Relaxed structures from a DFT study of randomly placed interstitial O atoms in Ta (Im-3m); 6.0 per 100 lattice sites

They can include metastable forms, forms that only their symmetry keeps from distorting, and reference structures, such as a clean host or a free molecule. Many lattices were held, and may come from another functional. Learned potentials proposed many of the starting structures, and made any amorphous part.

A periodic cell (12 O and 200 Ta atoms), relaxed in PBEsol with the lattice free:
212
Lattice="-3.3255 -6.5654 -13.203 3.315 -13.104 6.5906 -14.9296 -1.6415 4.9422" pbc="T T T"
Ta -5.032 -8.133 -11.66
Ta -3.696 -9.794 -9.994
Ta -3.362 -6.522 -9.963
Ta -6.703 -9.807 -9.934
Ta -6.617 -6.534 -9.929
Ta -1.657 -11.441 -8.412
Ta -1.686 -14.718 -8.345
Ta -5.089 -11.495 -8.336
Ta -11.587 -8.123 -8.278
Ta -5.065 -8.132 -8.296
Ta -4.967 -4.918 -8.267
Ta -8.291 -11.439 -8.165
Ta -11.574 -11.335 -8.229
Ta -15.009 -8.199 -8.237
Ta -8.264 -8.214 -8.189
Ta -3.368 -9.828 -7.015
Ta -3.354 -16.352 -6.679
Ta -3.391 -13.133 -6.709
Ta -3.302 -6.566 -6.658
Ta -6.615 -16.356 -6.61
O -4.993 -14.74 -6.635
Ta -6.63 -13.142 -6.59
Ta -13.174 -12.77 -6.65
Ta -16.612 -9.818 -6.64
Ta -6.653 -9.849 -6.61
Ta -13.196 -9.735 -6.62
Ta -9.94 -6.564 -6.571
Ta -6.625 -6.572 -6.58
Ta -13.32 -6.537 -6.6
Ta -9.925 -13.099 -6.531
Ta -9.935 -9.794 -6.53
O -16.608 -11.433 -5.082
Ta -1.73 -11.411 -5.09
Ta -4.931 -17.973 -4.982
Ta -1.655 -18.008 -5.011
Ta -1.67 -14.771 -5.049
Ta -14.878 -14.726 -5.044
Ta -4.979 -11.419 -4.999
O -3.337 -9.817 -5.005
Ta -14.942 -8.16 -4.979
Ta -4.926 -8.234 -4.988
Ta -1.72 -8.217 -4.988
Ta -8.314 -4.978 -4.953
Ta -4.966 -4.982 -4.983
Ta -1.675 -4.943 -4.972
Ta -8.296 -18.057 -4.9
Ta -11.631 -14.767 -4.949
Ta -8.306 -14.783 -4.898
Ta -8.281 -11.476 -4.917
Ta -14.599 -11.398 -4.947
Ta -11.532 -11.408 -4.874
Ta -11.617 -8.161 -4.936
Ta -8.263 -8.215 -4.937
Ta -5.021 -14.787 -4.635
Ta -3.305 -13.097 -3.63
Ta -16.599 -9.818 -3.449
Ta -6.571 -6.568 -3.369
Ta -10.32 -19.658 -3.287
O -8.291 -19.654 -3.293
Ta -6.267 -19.644 -3.299
Ta -13.316 -16.39 -3.332
Ta -9.994 -16.387 -3.287
Ta -3.278 -16.411 -3.297
Ta -0.007 -16.388 -3.346
Ta -0.129 -13.168 -3.35
Ta -13.236 -13.113 -3.276
Ta -9.916 -13.11 -3.276
Ta -6.655 -13.097 -3.27
Ta -6.556 -9.888 -3.31
Ta -13.263 -9.814 -3.283
Ta -0.119 -9.803 -3.293
Ta -16.599 -6.57 -3.338
Ta -9.962 -6.624 -3.275
Ta -3.283 -6.571 -3.317
Ta -13.344 -6.519 -3.328
Ta -3.349 -3.354 -3.284
Ta -6.665 -3.343 -3.279
Ta -6.659 -16.43 -3.231
Ta -9.941 -9.82 -3.236
Ta -3.304 -9.854 -2.982
Ta -15.02 -14.764 -1.774
Ta -8.314 -18.057 -1.671
Ta -14.985 -18.009 -1.705
Ta -8.253 -14.805 -1.656
Ta -1.737 -14.777 -1.676
Ta -8.198 -11.451 -1.654
Ta -15.001 -11.441 -1.739
Ta -7.957 -8.262 -1.694
Ta -14.97 -8.177 -1.667
Ta -11.582 -4.978 -1.673
Ta -8.288 -4.936 -1.704
Ta -4.948 -4.887 -1.717
Ta -1.63 -4.885 -1.698
Ta -1.664 -1.636 -1.685
Ta -11.709 -17.962 -1.645
Ta -4.928 -18.003 -1.602
Ta -4.957 -14.759 -1.625
Ta -11.627 -14.718 -1.616
O -3.342 -13.162 -1.622
Ta -4.929 -11.55 -1.581
Ta -1.729 -11.576 -1.586
Ta -11.62 -11.522 -1.567
Ta -11.983 -8.215 -1.628
O -9.971 -8.211 -1.625
Ta -4.921 -8.21 -1.649
Ta -1.638 -8.147 -1.612
Ta -14.956 -4.891 -1.642
Ta -6.568 -6.519 -0.316
Ta -0.055 -16.457 -0.069
Ta -3.353 -6.475 -0.065
Ta 0.073 -6.479 -0.071
Ta -0.001 -3.24 -0.076
Ta -13.314 -19.649 -0.042
Ta -3.339 -16.45 0.021
Ta -13.323 -16.374 -0.043
Ta -9.963 -16.398 -0.008
Ta -6.641 -16.43 0.007
Ta -0.097 -13.196 -0.021
Ta -13.667 -13.122 -0.033
O -11.631 -13.122 0.035
Ta -9.601 -13.11 0.001
Ta -13.365 -9.869 0.043
Ta -9.937 -9.811 -0.01
Ta -6.543 -9.845 0.043
Ta -0.077 -9.815 0.044
Ta -9.916 -6.618 -0.031
Ta -13.298 -6.539 0.03
Ta -12.91 -3.304 -0.016
Ta -9.894 -3.332 0.023
Ta -6.655 -3.286 0.014
Ta -3.347 -3.241 -0.04
Ta -6.61 -13.126 0.056
Ta -3.278 -9.838 0.093
Ta -3.417 -13.213 0.386
Ta -1.747 -4.86 1.534
Ta -11.649 -17.98 1.637
Ta -8.317 -18.047 1.621
Ta -11.629 -14.778 1.631
Ta 1.298 -14.794 1.619
Ta -11.616 -11.492 1.639
Ta 1.599 -11.524 1.6
O -1.675 -9.82 1.628
Ta -14.932 -8.18 1.635
Ta -1.664 -7.807 1.596
Ta -14.916 -4.895 1.585
Ta -5.042 -4.92 1.647
Ta -4.949 -1.657 1.619
Ta -5.019 -14.858 1.736
Ta -1.698 -14.868 1.721
Ta -8.221 -14.824 1.653
Ta -1.665 -11.829 1.745
Ta -8.206 -11.41 1.667
Ta -11.613 -8.248 1.669
Ta -8.236 -8.168 1.669
Ta -5.008 -8.127 1.676
O -6.642 -6.554 1.698
Ta -11.521 -4.96 1.676
Ta -8.245 -4.946 1.672
Ta -8.274 -1.615 1.71
Ta -4.988 -11.43 1.76
O -11.631 -13.173 3.245
Ta -0.012 -9.845 3.194
Ta 0.045 -6.445 3.206
Ta -6.619 -16.46 3.296
Ta -13.332 -16.403 3.269
Ta -9.934 -16.406 3.285
Ta -9.604 -13.153 3.295
Ta -13.659 -13.146 3.267
Ta -9.941 -9.866 3.28
Ta -13.281 -9.843 3.274
Ta -3.305 -9.833 3.258
Ta -13.235 -6.56 3.283
Ta -9.928 -6.551 3.306
Ta -3.401 -6.469 3.279
Ta -13.253 -3.278 3.279
Ta -6.608 -3.252 3.333
Ta -9.939 -3.25 3.295
Ta -3.374 -13.183 3.433
Ta -0.01 -13.151 3.366
Ta -6.589 -13.113 3.352
Ta -6.601 -9.81 3.359
Ta -6.643 -6.549 3.705
Ta -1.663 -8.15 4.566
Ta -11.663 -11.577 4.829
Ta -11.642 -14.787 4.884
Ta 1.663 -11.466 4.904
Ta -11.561 -8.213 4.946
Ta -11.583 -4.847 4.896
Ta -8.166 -14.78 4.953
Ta -4.966 -14.773 5.029
Ta -1.683 -14.772 4.99
Ta -8.215 -11.495 4.965
Ta -4.959 -11.459 5.031
Ta -1.657 -11.466 4.95
Ta -8.344 -8.246 5.035
Ta -4.953 -8.209 5.008
O -11.616 -16.369 6.523
Ta -13.254 -9.817 6.525
Ta -13.226 -6.469 6.55
Ta -9.953 -13.168 6.553
Ta -6.605 -13.113 6.643
Ta -3.289 -13.079 6.631
Ta 0.012 -13.057 6.568
Ta -9.989 -10.223 6.581
O -9.948 -8.215 6.604
Ta -6.61 -9.849 6.651
Ta -11.631 -14.803 8.164
Ta -8.282 -14.763 8.239
Ta -11.702 -11.53 8.213
Ta -8.322 -11.489 8.247
Ta -10.02 -13.101 9.87
Ta -11.625 -14.718 11.473

A periodic cell (12 O and 200 Ta atoms), relaxed in PBEsol with the lattice free:
212
Lattice="0.0001 -6.5836 -13.1079 -13.2896 -6.5956 3.2832 -6.6337 13.1736 -6.5571" pbc="T T T"
Ta -8.287 4.995 -18.059
Ta -19.545 -0.016 -16.356
Ta -16.532 -0.03 -16.351
O -4.978 0.043 -16.366
Ta -13.293 3.303 -16.398
Ta -9.972 3.347 -16.38
Ta -6.643 3.295 -16.381
Ta -6.6 6.564 -16.381
Ta -13.298 0.02 -16.339
Ta -10.059 0.109 -16.333
Ta -5.024 -1.611 -14.785
Ta -4.978 1.608 -14.77
Ta -11.611 4.949 -14.77
Ta -8.278 4.935 -14.765
O -6.646 -3.209 -14.726
Ta -18.178 -1.72 -14.682
Ta -14.909 -1.694 -14.688
Ta -11.654 -1.64 -14.686
Ta -8.363 -1.559 -14.683
Ta -18.179 1.634 -14.701
Ta -14.907 1.637 -14.734
Ta -11.649 1.676 -14.726
Ta -8.355 1.7 -14.711
Ta -4.96 4.904 -14.735
Ta -3.366 -3.331 -13.078
Ta -3.366 -0.11 -13.134
Ta -16.567 -0.042 -13.081
Ta -13.28 -0.017 -13.076
Ta -9.991 0.031 -13.071
Ta -6.671 0.05 -13.077
Ta -16.564 3.251 -13.118
Ta -13.264 3.286 -13.13
Ta -9.943 3.3 -13.114
Ta -6.613 3.297 -13.11
Ta -9.903 6.582 -13.134
Ta -6.614 6.558 -13.118
Ta -16.23 -6.573 -13.041
Ta -16.559 -3.326 -13.046
Ta -13.256 -3.307 -13.021
Ta -10.003 -3.247 -13.034
Ta -13.24 -6.631 -12.732
Ta -6.67 -3.215 -12.703
Ta -8.318 -8.263 -11.484
Ta -5.06 -8.233 -11.458
Ta -1.667 -4.996 -11.482
Ta -18.248 1.609 -11.465
Ta -14.928 1.644 -11.482
Ta -11.602 1.648 -11.478
Ta -4.994 1.615 -11.477
Ta -8.281 1.665 -11.456
Ta -14.906 4.92 -11.507
Ta -11.58 4.933 -11.515
Ta -8.258 4.936 -11.484
Ta -4.951 4.95 -11.482
Ta -8.225 8.228 -11.478
Ta -14.932 -8.364 -11.402
Ta -11.571 -8.316 -11.414
Ta -5.037 -4.952 -11.389
Ta -11.58 -4.934 -11.388
Ta -8.361 -4.948 -11.403
Ta -1.69 -1.786 -11.429
Ta -14.936 -1.654 -11.432
Ta -11.628 -1.648 -11.41
Ta -8.367 -1.587 -11.384
Ta -4.977 -1.625 -11.391
Ta -14.908 -4.943 -11.346
Ta -16.618 0.031 -9.85
Ta -13.251 0.072 -9.871
Ta -16.587 3.286 -9.856
Ta -13.26 3.329 -9.888
Ta -9.933 3.314 -9.874
Ta -3.33 3.252 -9.878
Ta -13.208 6.534 -9.873
Ta -9.887 6.615 -9.863
Ta -13.265 -9.958 -9.804
Ta -9.928 -9.905 -9.821
Ta -13.239 -6.723 -9.79
Ta -9.948 -6.628 -9.823
Ta -6.673 -6.601 -9.831
Ta -3.337 -6.591 -9.832
Ta -16.564 -3.315 -9.765
Ta -13.318 -3.336 -9.764
Ta -9.999 -3.304 -9.786
Ta -6.67 -3.293 -9.761
Ta -3.325 -3.338 -9.769
Ta -9.953 0.004 -9.801
Ta -6.671 0.002 -9.78
Ta -19.865 3.23 -9.839
Ta -6.621 3.311 -9.835
Ta -6.62 6.617 -9.836
Ta -6.569 9.876 -9.799
Ta -3.391 -0.099 -9.749
Ta -14.973 1.735 -8.253
Ta -11.575 1.733 -8.276
Ta -11.615 4.987 -8.252
Ta -8.322 5.019 -8.256
Ta -11.596 -8.324 -8.17
Ta -8.283 -8.254 -8.205
Ta -15.034 -5.403 -8.188
Ta -11.601 -5.067 -8.201
Ta -8.32 -5.002 -8.175
Ta -4.954 -4.965 -8.188
Ta -1.644 -4.96 -8.194
O -14.965 -3.359 -8.165
Ta -8.363 -1.68 -8.158
Ta -1.656 -1.698 -8.157
Ta -11.672 -1.639 -8.196
Ta -18.251 1.634 -8.193
Ta -5.074 1.615 -8.217
Ta -8.315 1.686 -8.21
Ta -18.227 4.926 -8.181
Ta -14.938 4.952 -8.219
Ta -4.974 5.017 -8.245
Ta -11.525 8.205 -8.18
Ta -8.269 8.318 -8.217
Ta -5.019 -1.661 -8.144
Ta -14.899 -1.318 -8.147
Ta -10.054 3.379 -6.662
Ta -9.938 -6.679 -6.562
Ta -6.612 -6.633 -6.576
Ta -13.371 -3.7 -6.611
Ta -10.02 -3.399 -6.589
Ta -6.655 -3.394 -6.605
O -13.283 -1.658 -6.63
Ta -13.232 0.394 -6.58
Ta -3.683 3.277 -6.606
Ta -13.292 3.365 -6.585
Ta -6.667 3.435 -6.636
Ta -13.284 6.579 -6.563
Ta -10.016 6.718 -6.628
Ta -6.674 6.662 -6.563
Ta -9.965 9.947 -6.583
Ta -13.284 -9.954 -6.523
Ta -13.293 -6.735 -6.514
Ta -3.281 -3.261 -6.522
Ta -9.966 0.017 -6.542
Ta -3.379 -0.029 -6.511
Ta -16.627 0.072 -6.548
Ta -6.784 0.051 -6.538
Ta -16.583 3.313 -6.54
Ta -16.552 6.562 -6.543
Ta -6.593 9.901 -6.544
Ta -11.655 -1.679 -5.08
Ta -11.615 -5.1 -4.959
Ta -4.886 -5.001 -4.995
Ta -14.952 -1.686 -4.986
Ta -5.316 -1.608 -4.953
O -8.395 -0.012 -4.973
Ta -8.404 2.01 -4.952
Ta -8.747 5.047 -5.014
O -6.686 5.131 -5.008
Ta -8.378 8.371 -4.957
Ta -11.609 -8.313 -4.92
Ta -8.282 -5.055 -4.916
Ta -15.021 -5.018 -4.853
Ta -8.334 -2.008 -4.866
O -3.303 -1.629 -4.914
Ta -1.283 -1.619 -4.9
Ta -18.249 1.677 -4.887
Ta -14.97 1.729 -4.92
Ta -5.066 1.664 -4.903
Ta -11.591 1.758 -4.93
Ta -18.17 4.908 -4.913
Ta -14.911 4.946 -4.877
Ta -11.694 5.018 -4.905
Ta -4.631 5.082 -4.888
Ta -14.916 8.216 -4.929
Ta -4.914 8.238 -4.879
Ta -11.653 8.293 -4.919
Ta -13.242 0.004 -3.638
Ta -6.669 3.53 -3.61
Ta -9.958 -6.662 -3.289
Ta -13.256 -6.602 -3.29
O -8.256 -3.492 -3.296
O -14.987 -3.354 -3.324
Ta -10.276 -3.408 -3.285
Ta -6.234 -3.423 -3.277
Ta -13 -3.331 -3.337
Ta -3.253 -3.223 -3.328
Ta -9.988 0.004 -3.301
Ta -3.364 0.003 -3.307
Ta -16.533 0.051 -3.321
Ta -6.745 0.074 -3.281
Ta -3.295 3.259 -3.269
Ta -7.012 6.647 -3.337
Ta -16.551 3.285 -3.229
Ta -13.283 3.304 -3.245
Ta -10.072 3.384 -3.235
Ta -8.269 -5.038 -1.654
Ta -8.316 -2.003 -1.72
Ta -14.867 -1.667 -1.708
Ta -5.027 -1.604 -1.67
Ta -5.084 1.752 -1.67
Ta -11.618 -5.01 -1.589
Ta -14.957 -4.912 -1.647
Ta -11.649 -1.609 -1.629
Ta -1.622 -1.576 -1.596
O -13.202 0.001 -1.635
O -8.403 0.003 -1.608
Ta -14.809 1.606 -1.629
Ta -11.626 1.639 -1.608
Ta -1.69 1.601 -1.619
Ta -8.291 2.007 -1.631
Ta -13.232 -6.554 0.044
Ta -13.274 -3.336 0.021
Ta -9.975 -3.348 0.004
Ta -6.621 -3.332 0.006
Ta -9.941 -0.02 -0.008
Ta -6.729 0.01 -0.043
Ta -3.694 0.022 -0.025
O -1.659 0 0
Ta -11.555 -4.943 1.629

A periodic cell (12 O and 200 Ta atoms), relaxed in PBEsol with the lattice free:
212
Lattice="-0.0025 -6.573 13.2415 -0.0022 -13.1569 -6.6261 16.4884 0.0035 -0.0014" pbc="T T T"
Ta 3.185 -13.065 -6.581
Ta 8.222 -11.468 -5.081
Ta 14.886 -11.496 -4.983
Ta 1.562 -11.412 -5.02
Ta 4.88 -11.35 -4.975
Ta 11.679 -11.435 -5.023
Ta 9.938 -13.126 -3.736
Ta 6.566 -13.094 -3.355
Ta 9.906 -9.899 -3.357
O 3.266 -14.743 -3.27
Ta -0.004 -13.167 -3.3
Ta 13.233 -13.156 -3.348
Ta 3.24 -12.735 -3.287
Ta 6.575 -9.858 -3.338
Ta 13.255 -9.867 -3.333
Ta 0 -9.825 -3.315
Ta 3.247 -9.794 -3.322
Ta 0.034 -6.55 -3.292
Ta 6.552 -6.588 -3.277
Ta 13.245 -6.603 -3.287
Ta 9.871 -6.614 -3.235
Ta 1.698 -14.817 -1.681
Ta 4.96 -14.78 -1.695
Ta 8.253 -14.76 -1.742
Ta 11.487 -14.755 -1.724
Ta 14.833 -14.801 -1.679
O 9.902 -13.156 -1.748
Ta 8.279 -11.57 -1.748
Ta 11.54 -11.558 -1.738
Ta 14.856 -11.524 -1.676
Ta 4.889 -8.276 -1.694
Ta 8.245 -8.332 -1.722
Ta 11.564 -8.28 -1.708
Ta 14.886 -8.209 -1.673
Ta 1.578 -11.457 -1.604
Ta 4.964 -11.463 -1.641
Ta 1.625 -8.189 -1.648
Ta 1.688 -4.908 -1.625
Ta 4.968 -4.923 -1.6
Ta 8.166 -4.926 -1.58
Ta 11.511 -4.948 -1.635
Ta 14.868 -4.933 -1.624
Ta 9.831 -16.383 -0.05
Ta 9.885 -9.949 -0.091
Ta 13.25 -9.922 -0.089
Ta 9.838 -6.59 -0.094
Ta 13.184 -6.584 -0.101
Ta 3.362 -16.446 0.008
Ta 13.151 -16.338 -0.038
Ta 0.001 -13.19 -0.006
Ta 3.276 -13.154 -0.004
Ta 6.583 -13.164 -0.035
Ta 13.222 -13.145 -0.036
Ta 3.252 -9.884 0.012
Ta 6.58 -9.947 -0.044
Ta 16.476 -9.836 0.001
Ta 6.595 -6.99 -0.02
Ta 3.342 -6.658 -0.032
O 6.595 -4.976 0.006
Ta 9.898 -3.262 -0.015
Ta 13.16 -3.28 -0.024
Ta 16.467 -0.009 0.003
Ta 0.002 -6.549 0.073
Ta 0.019 -3.337 0.101
Ta 3.291 -3.3 0.058
Ta 6.604 -2.966 0.082
Ta 9.884 -13.162 0.246
Ta 11.554 -8.221 1.243
Ta 1.642 -14.827 1.596
Ta 4.943 -14.793 1.616
Ta 8.184 -14.817 1.646
Ta 14.864 -14.767 1.629
Ta 4.914 -11.554 1.648
Ta 8.187 -11.514 1.608
Ta 11.622 -11.503 1.581
Ta 14.873 -11.506 1.643
Ta 8.259 -8.293 1.593
Ta 14.8 -8.237 1.646
Ta 1.994 -5.035 1.645
Ta 5.055 -5.033 1.617
Ta 11.453 -4.957 1.626
Ta 8.226 -4.949 1.628
Ta 11.624 -1.678 1.603
Ta 8.241 -1.536 1.588
Ta 11.596 -14.769 1.654
Ta 1.616 -11.514 1.66
Ta 4.94 -8.352 1.69
Ta 1.641 -8.256 1.668
Ta 14.45 -4.959 1.673
O 16.463 -4.951 1.734
Ta 1.662 -1.647 1.722
Ta 14.866 -1.645 1.666
Ta 4.837 -1.579 1.766
Ta 9.886 -13.115 3.034
Ta 9.948 -9.846 2.985
Ta 16.472 -16.419 3.246
Ta 3.297 -16.442 3.251
Ta 6.6 -16.41 3.307
Ta 9.856 -16.337 3.342
Ta 13.219 -16.324 3.332
Ta 0.014 -13.15 3.292
Ta 3.275 -13.158 3.293
Ta 6.569 -13.17 3.303
Ta 13.227 -13.094 3.314
Ta 3.276 -9.898 3.314
Ta 6.615 -9.937 3.297
Ta 13.165 -9.861 3.3
Ta 16.452 -9.829 3.318
O 11.513 -8.288 3.286
Ta 3.399 -6.698 3.32
Ta 6.684 -6.657 3.3
Ta 13.037 -6.685 3.336
Ta 9.889 -6.648 3.29
Ta 16.439 -6.625 3.322
Ta 3.426 -3.599 3.335
Ta 0.01 -3.314 3.318
Ta 6.625 -3.282 3.299
Ta 9.864 -3.293 3.259
Ta 13.093 -3.262 3.303
Ta 1.603 -18.094 4.891
Ta 4.883 -18.005 4.926
Ta 11.603 -17.953 4.916
Ta 1.643 -14.787 4.932
Ta 4.929 -14.781 4.939
Ta 14.851 -14.743 4.945
Ta 1.633 -11.493 4.943
Ta 4.963 -11.542 4.944
Ta 5.019 -8.286 4.938
O 16.445 -4.954 4.898
Ta 8.268 -4.947 4.92
Ta 8.259 -18.042 4.972
Ta 14.821 -18.023 4.957
Ta 8.26 -14.742 4.985
Ta 11.515 -14.692 5
O 9.907 -13.07 5.045
Ta 8.23 -11.535 4.989
Ta 11.571 -11.534 5.031
Ta 14.83 -11.497 4.969
O 9.908 -9.989 5.01
Ta 8.296 -8.305 4.976
Ta 1.636 -8.244 4.979
Ta 14.777 -8.232 4.99
Ta 1.974 -5.028 5.024
Ta 5.063 -5.011 4.98
Ta 11.454 -4.923 4.982
Ta 14.434 -4.949 4.966
Ta 11.44 -8.349 5.325
Ta -0.001 -3.336 6.536
Ta 10.279 -19.668 6.554
O 8.263 -19.64 6.556
Ta 0.002 -16.392 6.58
Ta 3.239 -16.365 6.57
Ta 6.561 -16.398 6.576
Ta 9.932 -16.395 6.613
Ta 13.236 -16.385 6.594
Ta 0.026 -13.119 6.606
Ta 3.279 -13.117 6.598
Ta 3.259 -9.901 6.575
Ta 6.639 -9.94 6.604
Ta 0.004 -9.841 6.623
Ta 3.349 -6.617 6.622
Ta 6.724 -6.566 6.57
Ta 16.427 -6.553 6.562
Ta 6.642 -3.275 6.577
Ta 6.248 -19.612 6.666
Ta 6.564 -13.161 6.652
Ta 13.228 -13.155 6.667
Ta 13.239 -9.952 6.687
Ta 9.885 -6.57 6.743
Ta 13.079 -6.591 6.722
Ta 9.861 -13.184 7.05
Ta 9.801 -9.984 7.038
Ta 5.018 -8.249 7.891
Ta 1.635 -14.733 8.25
Ta 5.027 -4.904 8.232
Ta 14.76 -4.864 8.213
Ta 8.181 -14.857 8.334
Ta 11.596 -14.827 8.346
Ta 14.888 -14.772 8.259
Ta 4.915 -14.748 8.255
Ta 1.652 -11.463 8.293
Ta 4.924 -11.508 8.291
Ta 14.89 -11.508 8.31
Ta 14.803 -8.252 8.257
Ta 1.624 -8.188 8.297
O 11.505 -6.529 8.335
Ta 1.645 -4.97 8.271
Ta 8.265 -4.878 8.299
Ta 11.508 -4.519 8.294
Ta 11.596 -11.57 8.426
Ta 8.155 -11.548 8.45
Ta 11.563 -8.549 8.395
Ta 8.231 -8.209 8.367
Ta 3.277 -13.102 9.935
Ta 3.317 -9.843 9.948
O 5.045 -8.207 9.905
Ta 3.611 -6.633 9.888
Ta 6.635 -6.554 9.941
Ta 16.098 -6.558 9.893
O 1.623 -6.516 9.912
Ta 9.926 -6.524 9.946
Ta 13.143 -6.532 9.903
Ta 0.02 -9.851 9.972
Ta 13.249 -9.936 10.02
Ta 6.548 -9.802 10
Ta 9.829 -9.92 10.059
Ta 1.618 -8.19 11.591
Ta 11.601 -8.242 11.558
Ta 14.835 -8.242 11.622
Ta 8.267 -8.094 11.647
Ta 4.834 -8.191 11.918
Ta 13.269 -6.55 13.199
